Relaxed structures from a DFT study of CH2OH adsorbed on Si/Ti-terminated Ti5Si3(0001)

They can include metastable forms and reference structures, such as a clean host or a free molecule. Learned potentials proposed many of the starting structures, and made any amorphous part.

A slab (CH3OSi36Ti54, net moment 3 μB), relaxed in rev-vdW-DF2 with the first 48 atoms held:
95
Lattice="12.894 0 0 -6.447 11.1665 0 0 0 22.5" pbc="T T F"
Si 6.447 0.807 6
Si 2.525 1.458 6
Si 10.369 1.458 6
Ti 0 1.858 6
Ti 4.838 2.793 6
Ti 8.056 2.793 6
Si 0 4.529 6
Si 3.922 5.18 6
Si 8.972 5.18 6
Ti 6.447 5.58 6
Ti -1.609 6.515 6
Ti 1.609 6.515 6
Si 6.447 8.251 6
Si -2.525 8.902 6
Si 2.525 8.902 6
Ti 0 9.303 6
Ti -4.838 10.237 6
Ti 4.838 10.237 6
Ti 4.298 0 7.276
Ti 8.596 0 7.276
Ti -2.149 3.722 7.276
Ti 2.149 3.722 7.276
Ti -4.298 7.444 7.276
Ti 4.298 7.444 7.276
Ti 1.609 0.929 8.552
Ti 11.285 0.929 8.552
Ti 6.447 1.864 8.552
Si 3.922 2.264 8.552
Si 8.972 2.264 8.552
Si 0 2.915 8.552
Ti 4.838 4.651 8.552
Ti 8.056 4.651 8.552
Ti 0 5.586 8.552
Si -2.525 5.987 8.552
Si 2.525 5.987 8.552
Si 6.447 6.637 8.552
Ti -1.609 8.373 8.552
Ti 1.609 8.373 8.552
Ti 6.447 9.308 8.552
Si -3.922 9.709 8.552
Si 3.922 9.709 8.552
Si 0 10.36 8.552
Ti 4.298 0 9.829
Ti 8.596 0 9.829
Ti -2.149 3.722 9.829
Ti 2.149 3.722 9.829
Ti -4.298 7.444 9.829
Ti 4.298 7.444 9.829
Ti -1.571 6.54 11.048
Ti 1.567 6.541 11.043
Ti -0.001 9.271 11.034
Si 6.447 0.76 11.117
Si 2.551 1.47 11.087
Si 10.342 1.472 11.089
Ti 0 1.821 11.088
Ti 4.863 2.808 11.08
Ti 8.031 2.808 11.078
Si 0 4.494 11.131
Si 3.876 5.206 11.124
Si 9.015 5.204 11.118
Ti 6.447 5.551 11.083
Si 6.447 8.223 11.082
Si -2.554 8.92 11.097
Si 2.551 8.918 11.101
Ti -4.866 10.253 11.085
Ti 4.864 10.252 11.087
Ti -2.123 3.689 12.543
Ti 2.129 3.683 12.541
Ti 4.322 7.48 12.535
Ti 8.572 7.479 12.535
Ti -2.183 11.158 12.541
Ti 2.186 11.155 12.541
Ti 1.632 0.93 13.474
Ti 11.264 0.927 13.472
Ti 6.449 1.885 13.467
Ti 4.855 4.635 13.472
Ti 8.037 4.633 13.467
Si 2.558 5.971 13.549
Ti -1.53 8.322 13.46
Ti 1.52 8.304 13.469
Ti 6.447 9.293 13.471
Ti 0.01 5.629 13.591
Si -2.552 5.976 13.551
Si 0.002 10.381 13.563
Si 3.954 2.274 13.685
Si 8.945 2.274 13.681
Si 0.002 2.862 13.705
Si 6.447 6.598 13.692
Si -3.944 9.716 13.706
Si 3.944 9.715 13.71
C -0.003 7.527 15.044
H 0.891 8.011 15.527
H -0.881 8.052 15.514
O 0.005 6.148 15.64
H -0.889 5.964 15.996

A slab (CH3OSi36Ti54, net moment 1.5 μB), relaxed in rev-vdW-DF2 with the first 48 atoms held:
95
Lattice="12.894 0 0 -6.447 11.1665 0 0 0 22.5" pbc="T T F"
Si 6.447 0.807 6
Si 2.525 1.458 6
Si 10.369 1.458 6
Ti 0 1.858 6
Ti 4.838 2.793 6
Ti 8.056 2.793 6
Si 0 4.529 6
Si 3.922 5.18 6
Si 8.972 5.18 6
Ti 6.447 5.58 6
Ti -1.609 6.515 6
Ti 1.609 6.515 6
Si 6.447 8.251 6
Si -2.525 8.902 6
Si 2.525 8.902 6
Ti 0 9.303 6
Ti -4.838 10.237 6
Ti 4.838 10.237 6
Ti 4.298 0 7.276
Ti 8.596 0 7.276
Ti -2.149 3.722 7.276
Ti 2.149 3.722 7.276
Ti -4.298 7.444 7.276
Ti 4.298 7.444 7.276
Ti 1.609 0.929 8.552
Ti 11.285 0.929 8.552
Ti 6.447 1.864 8.552
Si 3.922 2.264 8.552
Si 8.972 2.264 8.552
Si 0 2.915 8.552
Ti 4.838 4.651 8.552
Ti 8.056 4.651 8.552
Ti 0 5.586 8.552
Si -2.525 5.987 8.552
Si 2.525 5.987 8.552
Si 6.447 6.637 8.552
Ti -1.609 8.373 8.552
Ti 1.609 8.373 8.552
Ti 6.447 9.308 8.552
Si -3.922 9.709 8.552
Si 3.922 9.709 8.552
Si 0 10.36 8.552
Ti 4.298 0 9.829
Ti 8.596 0 9.829
Ti -2.149 3.722 9.829
Ti 2.149 3.722 9.829
Ti -4.298 7.444 9.829
Ti 4.298 7.444 9.829
Ti 0 9.273 11.05
Si 6.447 0.763 11.122
Si 2.545 1.469 11.078
Si 10.348 1.469 11.078
Ti 0 1.821 11.083
Ti 4.857 2.807 11.078
Ti 8.037 2.807 11.077
Si 0 4.496 11.121
Si 3.873 5.206 11.121
Si 9.02 5.205 11.12
Ti 6.447 5.541 11.09
Ti -1.567 6.544 11.066
Ti 1.566 6.544 11.064
Si 6.447 8.213 11.09
Si -2.555 8.922 11.106
Si 2.554 8.921 11.105
Ti -4.87 10.25 11.084
Ti 4.87 10.249 11.085
Ti 4.244 0.012 12.531
Ti 8.65 0.01 12.531
Ti 2.136 3.674 12.533
Ti 10.759 3.675 12.533
Ti 4.312 7.466 12.539
Ti 8.581 7.464 12.539
Ti 1.633 0.911 13.47
Ti 11.261 0.911 13.47
Ti 6.447 1.936 13.454
Ti 4.827 4.654 13.487
Ti 8.066 4.653 13.487
Ti -1.552 8.379 13.481
Ti 1.552 8.378 13.482
Ti 6.447 9.292 13.474
Si 0 10.455 13.514
Ti 0 5.463 13.643
Si -2.521 5.979 13.554
Si 2.521 5.979 13.552
Si 3.955 2.284 13.696
Si 8.94 2.283 13.693
Si 0 2.829 13.689
Si 6.447 6.597 13.686
Si -3.938 9.706 13.695
Si 3.939 9.706 13.698
O 0 7.832 15.04
C -0.001 6.426 15.635
H 0 8.544 15.72
H -0.903 6.36 16.263
H 0.899 6.359 16.265
